Relaxed point defects in Mg2Cd2Te3Se (Cm)

Each is one defect in a periodic cell, named by the atoms that it adds and removes. Nearby atoms may have rearranged, and its site needn't be the most stable one. Unless it was free, the lattice is the bulk crystal's, which may come from another functional.

Mg in place of one Se atom (Cd12Mg13Se5Te18, charge +2), relaxed in r2SCAN+rVV10:
48
Lattice="6.0814 -6.7476 7.6611 6.0814 6.7476 7.6611 -8.8064 -6.7476 7.6806" pbc="T T T"
Mg -0.703 -2.233 4.005
Te 2.08 -1.982 4.433
Te 2.105 1.97 4.432
Cd 2.646 -4.383 5.686
Cd 3.85 0.003 5.98
Se -1.992 -2.243 6.229
Mg -1.282 -0.028 7.443
Mg -1.498 -4.512 7.465
Te 1.52 -0.016 7.867
Te -6.37 -6.746 7.999
Mg 6.153 -3.319 8.025
Te 1.217 -4.499 8.086
Mg 6.282 3.613 8.195
Cd 1.957 -6.756 9.544
Cd 1.959 -2.21 9.502
Cd 1.979 2.189 9.487
Cd -5.62 -4.486 9.577
Te 4.773 -6.807 9.927
Te -2.83 -4.458 9.949
Te 4.812 2.207 10.031
Te 4.759 -2.318 10.127
Mg -2.277 -6.743 11.403
Mg -2.111 -2.273 11.539
Mg 5.403 -4.631 11.665
Mg 5.351 -0.035 11.664
Te 0.481 -6.755 11.97
Te 0.638 -2.265 11.97
Te 8.089 -0.022 12.033
Te 0.654 2.238 11.961
Cd 1.498 -8.987 13.312
Cd 1.522 -4.531 13.309
Cd 8.762 -2.392 13.375
Cd 1.443 -0.015 13.416
Se -3.471 -11.286 13.707
Se -3.446 -2.188 13.761
Se 4.105 -4.56 13.893
Se 4.066 -0.014 13.888
Mg -2.36 -6.596 15.121
Mg 4.59 -2.274 15.104
Te -0.218 -8.822 15.652
Te -0.201 -4.627 15.653
Te 7.296 -2.27 15.751
Cd 0.497 -2.213 17.264
Cd 0.758 -6.731 17.39
Te 3.514 -6.759 17.619
Te 3.275 -2.286 17.602
Mg 3.989 -4.485 19.17
Mg 3.053 -6.714 22.581

Mg in place of one Se atom (Cd12Mg13Se5Te18, charge +4), loosely relaxed in r2SCAN+rVV10:
48
Lattice="6.0814 -6.7476 7.6611 6.0814 6.7476 7.6611 -8.8064 -6.7476 7.6806" pbc="T T T"
Mg -0.887 -2.277 3.939
Te 1.922 -2.375 4.08
Te 1.928 2.377 4.095
Cd 2.197 -0.002 5.393
Cd 2.765 -4.451 5.723
Se -2.018 -2.205 6.212
Mg -1.481 -4.405 7.465
Te -6.317 -6.744 7.962
Te 1.242 -4.54 8.016
Te 1.304 -0.011 7.977
Mg 6.305 -3.483 8.22
Mg 6.333 3.578 8.306
Mg 6.773 0.011 9.193
Cd -5.453 -4.458 9.357
Cd 1.941 -2.282 9.43
Cd 1.937 2.261 9.434
Cd 2.063 -6.765 9.49
Te 4.837 -6.77 9.891
Te -2.75 -4.363 9.95
Te 4.748 -2.106 10.042
Te 4.746 2.088 10.033
Mg -1.823 -6.742 10.829
Mg 5.208 -4.499 11.59
Mg -2.018 -2.289 11.644
Te 0.656 -6.748 11.911
Te 0.73 -2.24 11.947
Mg 5.236 0.001 11.934
Te 8.053 -0.008 11.908
Te 0.729 2.227 11.953
Cd 1.478 -8.995 13.303
Cd 1.49 -4.505 13.303
Cd 8.868 -2.306 13.402
Cd 1.503 -0.008 13.407
Se -3.414 -11.251 13.795
Se -3.399 -2.259 13.821
Se 4.072 -4.553 13.867
Se 4.051 -0.003 14.112
Mg 4.639 -6.752 15.121
Mg 4.598 -2.351 15.121
Te -0.198 -4.71 15.647
Te -0.188 -8.762 15.659
Te 7.317 -2.233 15.677
Cd 0.653 -2.276 17.016
Cd 1.015 -6.714 17.369
Te 3.346 -2.382 17.615
Te 3.671 -6.753 17.752
Mg 4.068 -4.469 19.293
Mg 3.106 -6.747 22.535

Mg in place of one Se atom (Cd12Mg13Se5Te18, charge -2), loosely relaxed in r2SCAN+rVV10:
48
Lattice="6.0814 -6.7476 7.6611 6.0814 6.7476 7.6611 -8.8064 -6.7476 7.6806" pbc="T T T"
Mg -0.576 -2.172 4.089
Te 2.165 -1.932 4.545
Te 2.17 1.935 4.542
Cd 2.756 -4.406 5.614
Se -1.969 -2.208 6.293
Cd 4.277 0.009 6.846
Mg 5.52 -2.448 7.413
Mg 5.517 2.459 7.423
Mg -1.425 -4.489 7.471
Te 1.368 -0.008 7.996
Te -6.129 -6.747 8.084
Te 1.31 -4.507 8.06
Cd 2.256 -6.752 9.465
Cd 2.018 -2.215 9.556
Cd 2.016 2.203 9.551
Cd -5.557 -4.479 9.699
Te -2.708 -4.474 9.943
Te 4.979 -6.745 10.049
Te 4.775 -2.388 10.215
Te 4.773 2.394 10.222
Mg -2.112 -6.753 11.515
Mg 5.263 0.002 11.55
Mg -2.156 -2.282 11.583
Mg 5.51 -4.568 11.747
Te 0.794 -6.752 11.843
Te 0.618 -2.277 12.007
Te 8.022 0.003 11.965
Te 0.617 2.272 12.004
Cd 8.84 -2.337 13.276
Cd 1.47 -4.543 13.45
Cd 1.489 -0.002 13.401
Cd 1.469 -8.961 13.453
Se -3.411 -11.421 13.811
Se -3.41 -2.066 13.813
Se 4.122 -0.002 13.889
Se 4.113 -4.543 13.95
Mg -1.735 -6.74 14.247
Mg 4.655 -2.263 15.13
Mg 4.708 -6.748 15.247
Te -0.283 -8.997 15.715
Te -0.282 -4.494 15.715
Te 7.39 -2.248 15.719
Cd 0.586 -6.745 17.209
Cd 0.517 -2.266 17.365
Te 3.366 -2.276 17.6
Te 3.361 -6.746 17.697
Mg 3.926 -4.463 19.243
Mg 3.327 -6.742 22.809

Mg in place of one Se atom (Cd12Mg13Se5Te18, charge -4), loosely relaxed in r2SCAN+rVV10:
48
Lattice="6.0814 -6.7476 7.6611 6.0814 6.7476 7.6611 -8.8064 -6.7476 7.6806" pbc="T T T"
Mg -0.655 -2.183 4.025
Te 2.049 -1.968 4.529
Te 2.047 1.966 4.524
Cd 2.813 -4.377 5.634
Cd 4.556 0.006 6.066
Se -2.03 -2.17 6.249
Mg -1.397 -4.442 7.388
Mg 5.59 -2.182 7.449
Mg 5.581 2.184 7.46
Te 1.334 0.003 7.893
Te -6.137 -6.746 8.122
Te 1.315 -4.502 8.051
Cd 1.928 -2.146 9.517
Cd 1.93 2.155 9.511
Cd 2.141 -6.744 9.584
Cd -5.355 -4.531 9.808
Te -2.51 -4.464 9.906
Te 4.921 -6.748 9.991
Te 4.686 -2.348 10.203
Te 4.688 2.357 10.209
Mg 5.288 0.002 11.541
Mg -2.541 -6.76 11.587
Mg -2.155 -2.313 11.636
Mg 5.425 -4.557 11.678
Te 0.588 -6.75 11.925
Te 0.623 -2.27 12.028
Te 8.052 -0.004 12.011
Te 0.624 2.27 12.023
Cd 8.9 -2.377 13.293
Cd 1.374 -8.938 13.524
Cd 1.375 -4.562 13.524
Cd 1.474 0.002 13.453
Se -3.369 -11.298 13.889
Se 4.053 -4.577 13.905
Se -3.367 -2.196 13.892
Se 4.13 0 13.875
Mg -1.516 -6.743 14.283
Mg 4.686 -2.306 15.045
Mg 4.686 -6.747 15.275
Te 7.397 -2.238 15.707
Te -0.192 -9.122 15.885
Te -0.196 -4.372 15.883
Cd 0.572 -6.745 17.204
Cd 0.719 -2.214 17.469
Te 3.564 -2.295 17.56
Te 3.367 -6.75 17.765
Mg 3.928 -4.441 19.295
Mg 3.316 -6.746 22.755

Mg in place of one Se atom (Cd12Mg13Se5Te18, charge +1, atomic moments summing to 0.3 μB), relaxed in r2SCAN+rVV10:
48
Lattice="6.0814 -6.7476 7.6611 6.0814 6.7476 7.6611 -8.8064 -6.7476 7.6806" pbc="T T T"
Mg -0.742 -2.292 4.073
Te 2.036 -2.089 4.337
Te 2.11 2.001 4.451
Cd 2.696 -4.471 5.632
Cd 3.906 -0.072 5.685
Se -1.985 -2.306 6.288
Mg -1.462 -4.577 7.532
Mg -1.268 -0.071 7.495
Mg 5.917 -2.354 7.62
Te 1.561 -0.12 7.788
Mg 6.032 0.666 7.793
Te -6.331 -6.854 8.053
Te 1.278 -4.572 8.061
Mg 6.46 4.143 8.49
Cd 1.938 2.096 9.412
Cd 1.99 -2.262 9.508
Cd 1.914 -6.842 9.57
Cd -5.539 -4.58 9.622
Te 4.778 -6.911 9.937
Te -2.742 -4.51 10.033
Te 4.81 2.229 9.964
Te 4.754 -2.419 10.164
Mg -2.408 -6.78 11.602
Mg 5.431 -4.692 11.65
Mg -2.154 -2.262 11.61
Mg 5.317 -0.086 11.613
Te 8.087 -0.057 11.928
Te 0.668 2.173 11.922
Te 0.455 -6.851 11.994
Te 0.618 -2.32 11.954
Cd 1.485 -4.607 13.294
Cd 1.484 -9.067 13.375
Cd 8.868 -2.35 13.362
Cd 1.427 -0.081 13.406
Se -3.436 -11.062 13.728
Se 4.092 -4.635 13.876
Se -3.385 -2.03 13.891
Se 4.063 -0.035 13.874
Mg 4.602 -2.326 15.034
Te -0.271 -4.605 15.621
Te -0.121 -9.097 15.7
Te 7.308 -2.321 15.698
Cd 0.679 -6.845 17.185
Cd 0.648 -2.379 17.255
Te 3.451 -6.778 17.635
Te 3.387 -2.279 17.581
Mg 3.976 -4.501 19.161
Mg 3.122 -6.461 22.627

Mg in place of one Se atom (Cd12Mg13Se5Te18, charge +3, atomic moments summing to 0.3 μB), loosely relaxed in r2SCAN+rVV10:
48
Lattice="6.0814 -6.7476 7.6611 6.0814 6.7476 7.6611 -8.8064 -6.7476 7.6806" pbc="T T T"
Mg -0.746 -2.28 3.937
Te 2.021 -2.339 4.258
Te 2.044 2.295 4.284
Cd 2.361 -0.027 5.673
Cd 2.756 -4.557 5.761
Se -1.942 -2.263 6.201
Mg -1.458 -4.459 7.499
Mg 6.12 3.153 7.775
Te -6.227 -6.773 8.002
Te 1.26 -4.561 8.087
Te 1.242 -0.028 8.15
Mg 6.599 0.048 8.719
Cd -5.508 -4.55 9.487
Cd 2.018 -2.322 9.535
Cd 1.962 2.284 9.498
Cd 2.07 -6.758 9.614
Te 4.84 -6.785 10.021
Te -2.739 -4.408 9.984
Te 4.808 -2.233 10.047
Te 4.786 2.159 9.991
Mg -1.826 -6.771 10.93
Mg 5.353 -4.534 11.593
Mg -2.064 -2.225 11.561
Mg 5.218 -0.04 11.788
Te 7.995 -0.003 11.895
Te 0.659 -6.778 12.026
Te 0.677 -2.255 11.983
Te 0.686 2.242 11.975
Cd 1.549 -4.493 13.333
Cd 1.544 -9.037 13.393
Cd 8.837 -2.213 13.421
Cd 1.506 -0.005 13.391
Se -3.411 -11.331 13.737
Se -3.414 -1.981 13.751
Se 4.133 -4.533 13.858
Se 4.083 -0.008 14.021
Mg 4.634 -6.769 15.075
Mg 4.622 -2.322 15.127
Mg -2.826 -9.421 15.208
Te -0.121 -8.963 15.71
Te -0.142 -4.614 15.673
Te 7.334 -2.205 15.746
Cd 0.572 -2.25 17.139
Cd 0.821 -6.8 17.312
Te 3.517 -6.75 17.637
Te 3.33 -2.372 17.602
Mg 4.027 -4.525 19.209
Mg 3.217 -6.636 22.805

Mg in place of one Se atom (Cd12Mg13Se5Te18, charge -1, atomic moments summing to 0.3 μB), relaxed in r2SCAN+rVV10:
48
Lattice="6.0814 -6.7476 7.6611 6.0814 6.7476 7.6611 -8.8064 -6.7476 7.6806" pbc="T T T"
Mg -0.577 -2.172 4.089
Te 2.176 -1.933 4.555
Te 2.164 1.948 4.551
Cd 2.739 -4.427 5.626
Se -1.937 -2.217 6.31
Cd 4.35 0.153 6.562
Mg 5.548 -2.42 7.32
Mg -1.432 -4.505 7.49
Mg -1.258 0.003 7.546
Mg 5.527 2.535 7.465
Te 1.516 -0.006 7.962
Te -6.182 -6.74 8.086
Te 1.294 -4.501 8.079
Cd 2.082 -6.752 9.536
Cd 2.029 -2.214 9.572
Cd 2.033 2.197 9.574
Cd -5.565 -4.501 9.708
Te -2.721 -4.486 9.982
Te 4.831 -6.751 10.099
Te 4.808 -2.353 10.116
Te 4.793 2.384 10.218
Mg -2.23 -6.834 11.434
Mg 5.272 -0.009 11.547
Mg -2.144 -2.267 11.601
Mg 5.501 -4.542 11.69
Te 0.632 -6.76 11.99
Te 0.633 -2.276 12.013
Te 8.033 -0.005 11.955
Te 0.624 2.273 12.011
Cd 8.837 -2.321 13.304
Cd 1.481 0 13.419
Cd 1.518 -9.002 13.485
Cd 1.52 -4.506 13.467
Se -3.426 -11.424 13.811
Se -3.413 -2.029 13.824
Se 4.149 -4.541 13.927
Se 4.116 -0.008 13.888
Mg -1.649 -6.738 14.306
Mg 4.653 -2.265 15.126
Mg 12.055 0.027 15.2
Te -0.252 -8.995 15.722
Te -0.271 -4.541 15.704
Te 7.373 -2.262 15.747
Cd 0.661 -6.767 17.237
Cd 0.454 -2.248 17.349
Te 3.31 -2.355 17.577
Te 3.439 -6.766 17.657
Mg 3.933 -4.51 19.253

Mg in place of one Se atom (Cd12Mg13Se5Te18, charge -3, atomic moments summing to 0.3 μB), loosely relaxed in r2SCAN+rVV10:
48
Lattice="6.0814 -6.7476 7.6611 6.0814 6.7476 7.6611 -8.8064 -6.7476 7.6806" pbc="T T T"
Mg -0.618 -2.187 4.054
Te 2.104 -1.954 4.525
Te 2.107 1.958 4.524
Cd 2.784 -4.389 5.633
Se -1.988 -2.191 6.281
Cd 4.526 0.003 6.319
Mg -1.42 -4.474 7.448
Mg 5.567 -2.306 7.431
Mg 5.565 2.308 7.437
Te 1.37 0 7.911
Te -6.141 -6.746 8.102
Te 1.306 -4.497 8.063
Cd 2.182 -6.742 9.533
Cd 1.97 -2.156 9.53
Cd 1.969 2.162 9.524
Cd -5.474 -4.494 9.738
Te -2.634 -4.482 9.942
Te 4.932 -6.745 10.033
Te 4.729 -2.365 10.203
Te 4.729 2.368 10.206
Mg 5.275 0.001 11.545
Mg -2.466 -6.756 11.644
Mg -2.165 -2.307 11.625
Mg 5.466 -4.557 11.715
Te 0.643 -6.75 11.879
Te 0.617 -2.274 12.012
Te 8.039 0.002 11.989
Te 0.617 2.271 12.008
Cd 8.867 -2.354 13.295
Cd 1.474 -0.001 13.425
Cd 1.452 -8.943 13.454
Cd 1.452 -4.56 13.454
Se -3.393 -11.358 13.871
Se 4.094 -4.559 13.941
Se -3.392 -2.136 13.873
Se 4.12 -0.001 13.883
Mg -1.514 -6.746 14.277
Mg 4.66 -2.276 15.106
Mg 4.715 -6.749 15.285
Te 7.386 -2.243 15.722
Te -0.215 -9.057 15.774
Te -0.216 -4.436 15.773
Cd 0.585 -6.745 17.211
Cd 0.602 -2.252 17.399
Te 3.442 -2.275 17.598
Te 3.366 -6.749 17.749
Mg 3.918 -4.445 19.285
Mg 3.31 -6.746 22.799

Mg in place of one Te atom (Cd12Mg13Se6Te17, charge +2), relaxed in r2SCAN+rVV10:
48
Lattice="6.0814 -6.7476 7.6611 6.0814 6.7476 7.6611 -8.8064 -6.7476 7.6806" pbc="T T T"
Mg -0.591 -2.255 3.926
Te 2.255 -2.352 4.34
Te 2.264 2.333 4.328
Cd 2.789 -0.009 5.843
Cd 2.946 -4.608 6.018
Se -1.864 -2.235 6.203
Mg -1.331 -4.51 7.498
Mg -1.338 -0.01 7.486
Mg 6.027 -6.75 7.683
Te 1.379 -0.007 8.172
Te -6.016 -6.753 8.286
Te 1.335 -4.72 8.34
Cd -5.367 -4.204 9.386
Cd 2.116 -2.34 9.575
Cd 2.111 2.321 9.581
Te 4.922 -2.253 9.991
Te 4.92 2.242 9.995
Te -2.522 -8.893 10.145
Te -2.517 -4.609 10.147
Te 4.688 -6.752 10.17
Cd 1.762 -6.761 10.482
Mg -4.333 -6.744 11.012
Mg 5.498 -4.501 11.583
Mg 5.376 -0.006 11.583
Mg -1.19 -6.758 11.669
Mg -2.029 -2.239 11.701
Te 0.75 -2.31 12.057
Te 8.16 -0.011 12.079
Te 0.756 2.318 12.064
Cd 1.648 -8.685 13.103
Cd 1.669 -4.744 13.163
Cd 1.579 0.004 13.488
Se -3.13 -6.752 13.599
Cd 9.031 -2.163 13.676
Se 4.241 -4.517 13.872
Se 4.202 -0.002 13.909
Se -3.202 -11.287 14.007
Se -3.2 -2.218 14.009
Mg -2.718 -8.968 15.109
Mg -2.725 -4.538 15.111
Mg 4.757 -2.238 15.162
Te 0.08 -8.763 15.518
Te 0.072 -4.737 15.538
Te 7.423 -2.048 15.996
Cd 0.709 -2.549 17.069
Cd 0.804 -6.76 17.393
Te 3.579 -6.749 17.741
Mg 4.061 -4.513 19.363

Mg in place of one Te atom (Cd12Mg13Se6Te17, charge +4), relaxed in r2SCAN+rVV10:
48
Lattice="6.0814 -6.7476 7.6611 6.0814 6.7476 7.6611 -8.8064 -6.7476 7.6806" pbc="T T T"
Mg -0.588 -2.259 3.906
Te 2.183 -2.196 4.436
Te 2.181 2.183 4.45
Cd 2.917 -4.479 5.871
Cd 2.87 -0.012 6.108
Se -1.908 -2.076 6.157
Mg -1.472 -4.241 7.374
Te -6.052 -6.758 8.231
Te 1.206 -4.47 8.25
Te 1.262 -0.01 8.306
Mg -0.835 -6.751 9.033
Cd 2.516 -6.749 9.082
Cd -5.443 -4.389 9.576
Cd 2.145 2.217 9.745
Cd 2.153 -2.23 9.754
Te 5.023 -6.747 10.027
Te -2.531 -4.571 10.044
Te 4.899 -2.222 10.117
Te 4.892 2.231 10.105
Mg -3.704 -6.763 11.424
Mg 5.497 -4.487 11.566
Mg -2.069 -2.285 11.734
Mg 5.411 0.011 11.695
Te 0.701 -2.253 12.125
Te 0.7 2.25 12.12
Te 8.132 -0.004 12.2
Cd 8.996 -2.275 13.531
Cd 1.564 0 13.58
Cd 1.615 -9.298 13.789
Se 4.177 -4.669 13.815
Cd 1.617 -4.207 13.779
Se -3.268 -6.756 13.923
Se -3.272 -11.23 14.003
Se -3.273 -2.273 13.998
Se 4.244 0.005 14.114
Mg 4.615 -2.495 15.012
Mg -2.658 -0.005 15.129
Mg -2.803 -8.983 15.207
Mg -2.806 -4.522 15.196
Mg 4.658 -6.746 15.314
Te -0.069 -8.835 15.869
Te -0.071 -4.682 15.85
Te 7.287 -2.28 15.912
Cd 0.641 -2.387 17.221
Cd 0.803 -6.751 17.537
Te 3.552 -2.191 17.693
Te 3.545 -6.748 17.86
Mg 4.01 -4.465 19.399

Mg in place of one Te atom (Cd12Mg13Se6Te17, charge -2), relaxed in r2SCAN+rVV10:
48
Lattice="6.0814 -6.7476 7.6611 6.0814 6.7476 7.6611 -8.8064 -6.7476 7.6806" pbc="T T T"
Te 2.103 -2.155 3.949
Te 2.105 2.149 3.945
Mg -0.684 -2.224 4.002
Cd 2.789 -4.312 5.573
Cd 2.793 -0.002 5.598
Se -1.934 -2.257 6.304
Mg -1.394 -4.48 7.617
Te 1.345 -4.399 8.056
Te 1.324 -0.002 8.054
Cd -6.543 -5.246 8.346
Cd -4.123 -6.746 8.997
Cd 1.94 -6.749 9.48
Cd 1.981 -2.2 9.699
Cd 1.975 2.194 9.701
Te 4.672 -6.747 10.111
Te 4.78 -2.253 10.102
Te 4.775 2.253 10.104
Te -2.569 -4.51 10.173
Mg 5.4 -4.524 11.664
Mg -2.112 -2.236 11.738
Mg 5.376 0 11.654
Mg -1.974 -6.751 11.758
Te 8.126 -0.007 12.038
Te 0.775 -6.75 12.059
Te 0.678 -2.104 12.215
Te 0.677 2.098 12.217
Cd 8.876 -2.448 13.238
Cd 1.47 -9.02 13.545
Cd 1.466 -4.481 13.55
Mg 1.502 -0.004 13.871
Se -3.432 -11.211 13.951
Se -3.363 -6.75 13.959
Se 4.148 -4.495 13.966
Se -3.427 -2.287 13.955
Se 4.167 -0.002 13.977
Mg -2.75 -8.982 15.215
Mg 4.647 -6.75 15.243
Mg -2.752 -4.52 15.218
Mg 12.076 0.001 15.248
Mg 4.69 -2.273 15.278
Te 7.429 -2.355 15.718
Te -0.046 -9.1 15.88
Te -0.048 -4.393 15.884
Cd -0.463 -1.498 16.024
Cd 0.618 -6.748 17.183
Te 3.442 -6.747 17.792
Te 3.511 -2.242 17.832
Mg 3.97 -4.513 19.399

Mg in place of one Te atom (Cd12Mg13Se6Te17, charge -4), relaxed in r2SCAN+rVV10:
48
Lattice="6.0814 -6.7476 7.6611 6.0814 6.7476 7.6611 -8.8064 -6.7476 7.6806" pbc="T T T"
Mg -0.692 -2.165 3.994
Te 2.038 2.226 4.103
Te 2.074 -2.247 4.277
Cd 2.856 0.051 5.645
Cd 2.779 -4.452 5.795
Se -1.95 -2.219 6.287
Mg -1.504 -4.54 7.579
Te 1.334 0.069 8.049
Te 1.235 -4.499 8.147
Cd -5.789 -5.36 8.894
Cd 2.041 -2.214 9.547
Cd 2.092 2.273 9.642
Cd 1.967 -6.731 9.694
Te 4.753 -6.715 9.992
Te -2.781 -4.508 10.065
Te 4.828 -2.195 10.068
Te 4.889 2.281 10.075
Mg -2.076 -6.708 11.599
Mg 5.351 -4.509 11.618
Mg -2.069 -2.299 11.621
Mg 5.432 0.035 11.698
Te 0.717 -2.085 11.995
Te 8.207 0.01 11.956
Te 0.856 2.136 12.129
Te 0.68 -6.642 12.191
Cd 8.885 -2.364 13.312
Cd 1.433 -9 13.532
Cd 1.457 -4.278 13.574
Se -3.29 -6.697 13.933
Se 4.156 -4.465 13.941
Se -3.413 -2.348 13.856
Mg 0.176 -0.004 13.924
Se 4.26 0.002 13.941
Se -3.423 -11.11 13.986
Mg -2.558 0.04 14.918
Mg -2.702 -8.921 15.201
Mg 4.651 -6.718 15.228
Mg -2.666 -4.456 15.184
Mg 4.73 -2.205 15.24
Te 7.457 -2.243 15.766
Te -0.026 -9.208 15.9
Cd 1.849 -1.108 15.874
Te 0 -4.214 15.953
Cd -0.844 -1.274 16.698
Cd 0.596 -6.722 17.003
Te 3.429 -6.743 17.748
Te 3.644 -2.346 17.877
Mg 4.13 -4.639 19.511

Mg in place of one Te atom (Cd12Mg13Se6Te17, charge +1, atomic moments summing to 0.4 μB), relaxed in r2SCAN+rVV10:
48
Lattice="6.0814 -6.7476 7.6611 6.0814 6.7476 7.6611 -8.8064 -6.7476 7.6806" pbc="T T T"
Mg -0.613 -2.271 3.97
Te 2.254 -2.354 4.348
Te 2.262 2.339 4.351
Cd 2.797 -0.01 5.854
Cd 2.936 -4.611 6.013
Se -1.939 -2.247 6.199
Mg -1.332 -4.484 7.505
Mg 6.059 -6.752 7.691
Te 1.347 -0.005 8.16
Te -5.992 -6.75 8.332
Te 1.344 -4.707 8.335
Cd -5.331 -4.193 9.426
Cd 2.085 -2.323 9.602
Cd 2.078 2.318 9.596
Te 4.91 -2.251 10.003
Te 4.904 2.241 10.001
Te -2.484 -8.885 10.181
Te 4.733 -6.75 10.192
Te -2.474 -4.619 10.186
Cd 1.813 -6.73 10.548
Mg -4.268 -6.747 11.046
Mg 5.477 -4.486 11.633
Mg 5.38 -0.003 11.601
Mg -2.018 -2.211 11.695
Mg -1.052 -6.769 11.773
Te 8.172 -0.009 12.044
Te 0.743 -2.239 12.079
Te 0.741 2.236 12.075
Cd 1.542 -8.641 12.89
Cd 1.571 -4.845 12.896
Cd 1.594 0 13.518
Se -3.109 -6.755 13.632
Cd 9.02 -2.151 13.68
Se 4.165 -4.502 13.869
Se 4.225 -0.001 13.935
Se -3.205 -11.298 14.008
Se -3.202 -2.208 14.01
Mg -2.689 -8.985 15.131
Mg 4.693 -6.753 15.11
Mg -2.688 -4.523 15.132
Mg 4.76 -2.262 15.17
Te 0.103 -8.819 15.477
Te 0.104 -4.69 15.473
Te 7.433 -2.032 16.006
Cd 0.743 -2.563 17.085
Cd 0.745 -6.753 17.296
Te 3.523 -6.751 17.714
Mg 4.062 -4.543 19.355

Mg in place of one Te atom (Cd12Mg13Se6Te17, charge +3, atomic moments summing to 0.4 μB), loosely relaxed in r2SCAN+rVV10:
48
Lattice="6.0814 -6.7476 7.6611 6.0814 6.7476 7.6611 -8.8064 -6.7476 7.6806" pbc="T T T"
Mg -0.578 -2.231 3.912
Te 2.204 -2.236 4.382
Te 2.207 2.232 4.388
Cd 2.927 -4.526 5.849
Cd 2.812 -0.004 6.024
Se -1.871 -2.117 6.181
Mg -1.363 -4.294 7.395
Te -6.115 -6.746 8.163
Te 1.295 -4.612 8.215
Te 1.283 -0.003 8.28
Mg -0.697 -6.754 9.343
Cd -5.44 -4.386 9.493
Cd 2.136 -2.313 9.62
Cd 2.135 2.306 9.623
Te 4.854 -6.748 10.072
Te -2.529 -4.568 10.053
Te 4.884 -2.241 10.123
Te 4.884 2.233 10.121
Cd 2.077 -6.743 10.155
Mg -3.574 -6.752 11.478
Mg 5.505 -4.521 11.576
Mg -2.049 -2.28 11.737
Mg 5.363 -0.003 11.716
Te 0.728 -2.248 12.04
Te 0.727 2.238 12.043
Te 8.118 -0.002 12.107
Cd 9.002 -2.223 13.516
Cd 1.579 -0.006 13.537
Cd 1.627 -9.183 13.589
Cd 1.632 -4.322 13.582
Se 4.213 -4.638 13.844
Se -3.262 -11.23 13.995
Se -3.315 -6.751 13.973
Se -3.265 -2.271 13.994
Se 4.228 -0.003 14.132
Mg 4.714 -2.459 15.058
Mg -2.803 -8.99 15.226
Mg -2.802 -4.512 15.225
Mg 4.678 -6.752 15.291
Te -0.033 -4.672 15.738
Te -0.035 -8.831 15.751
Te 7.373 -2.138 15.885
Cd 0.632 -2.367 17.145
Cd 0.786 -6.749 17.454
Te 3.538 -2.198 17.714
Te 3.533 -6.755 17.842
Mg 4.032 -4.479 19.398
Mg 3.302 -6.751 22.851

Mg in place of one Te atom (Cd12Mg13Se6Te17, charge -1, atomic moments summing to 0.5 μB), relaxed in r2SCAN+rVV10:
48
Lattice="6.0814 -6.7476 7.6611 6.0814 6.7476 7.6611 -8.8064 -6.7476 7.6806" pbc="T T T"
Mg -0.711 -2.225 4.001
Te 2.094 -2.153 4.012
Te 2.089 2.13 4
Cd 2.835 -4.358 5.575
Cd 2.82 -0.007 5.66
Se -1.946 -2.261 6.296
Mg -1.361 -4.459 7.609
Te 1.373 -4.399 8.038
Te 1.304 -0.004 8.061
Cd -6.576 -5.308 8.664
Cd -4.047 -6.746 8.935
Cd 1.897 -6.754 9.483
Cd 1.996 -2.198 9.686
Cd 1.993 2.195 9.68
Te 4.632 -6.749 10.124
Te 4.788 -2.253 10.092
Te 4.783 2.257 10.092
Te -2.562 -4.505 10.154
Mg 5.367 0.002 11.631
Mg -1.975 -6.746 11.744
Mg 5.367 -4.523 11.658
Mg -2.118 -2.214 11.696
Te 8.123 -0.005 11.997
Te 0.761 -6.75 12.075
Te 0.666 -2.081 12.193
Te 0.658 2.096 12.184
Cd 8.915 -2.408 13.222
Cd 1.47 -9.041 13.519
Cd 1.467 -4.452 13.51
Mg 1.604 0.014 13.771
Se -3.38 -11.241 13.949
Se -3.388 -2.266 13.944
Se -3.345 -6.752 13.958
Se 4.134 -4.487 13.954
Se 4.22 0.004 13.977
Mg -2.767 -8.989 15.207
Mg 4.634 -6.747 15.202
Mg -2.771 -4.514 15.206
Mg 4.72 -2.286 15.262
Mg 12.003 -0.008 15.272
Te 7.454 -2.354 15.69
Te -0.065 -9.187 15.857
Te -0.066 -4.322 15.851
Cd -0.534 -1.46 16.341
Cd 0.586 -6.751 17.153
Te 3.397 -6.746 17.733
Te 3.513 -2.234 17.804
Mg 3.956 -4.527 19.353

Mg in place of one Te atom (Cd12Mg13Se6Te17, charge -3, atomic moments summing to 0.4 μB), relaxed in r2SCAN+rVV10:
48
Lattice="6.0814 -6.7476 7.6611 6.0814 6.7476 7.6611 -8.8064 -6.7476 7.6806" pbc="T T T"
Mg -0.679 -2.236 4.003
Te 2.09 -2.213 4.004
Te 2.092 2.208 4.01
Cd 2.812 -0.004 5.545
Cd 2.761 -4.349 5.621
Se -1.934 -2.265 6.304
Mg -1.412 -4.508 7.614
Te 1.338 -0.001 8.007
Te 1.328 -4.464 8.085
Cd -6.518 -5.316 8.245
Cd -4.37 -6.75 9.378
Cd 1.937 -6.75 9.597
Cd 1.981 -2.213 9.641
Cd 1.976 2.205 9.647
Te 4.691 -6.746 10.114
Te 4.786 -2.25 10.072
Te 4.783 2.252 10.074
Te -2.526 -4.473 10.174
Mg 5.362 0.001 11.649
Mg -1.992 -6.747 11.719
Mg 5.404 -4.51 11.665
Mg -2.05 -2.224 11.728
Te 8.123 -0.004 11.993
Te 0.749 -6.75 12.142
Te 0.738 -2.065 12.158
Te 0.737 2.06 12.166
Cd 8.843 -2.404 13.29
Cd 1.46 -9.08 13.538
Cd 1.455 -4.418 13.538
Se -3.435 -11.214 13.921
Se -3.343 -6.751 13.949
Se -3.433 -2.283 13.923
Se 4.145 -4.484 13.963
Mg 1.468 -0.006 14.004
Se 4.161 -0.001 13.963
Mg -2.728 -9 15.193
Mg 4.656 -6.747 15.233
Mg -2.735 -4.499 15.194
Mg 4.667 -2.242 15.274
Te 7.404 -2.292 15.75
Te -0.035 -9.17 15.889
Te -0.043 -4.337 15.888
Cd -0.431 -1.443 15.896
Cd 0.613 -6.753 17.106
Te 3.446 -6.745 17.775
Te 3.555 -2.273 17.835
Mg 4.033 -4.521 19.391
Mg 3.272 -6.748 22.891
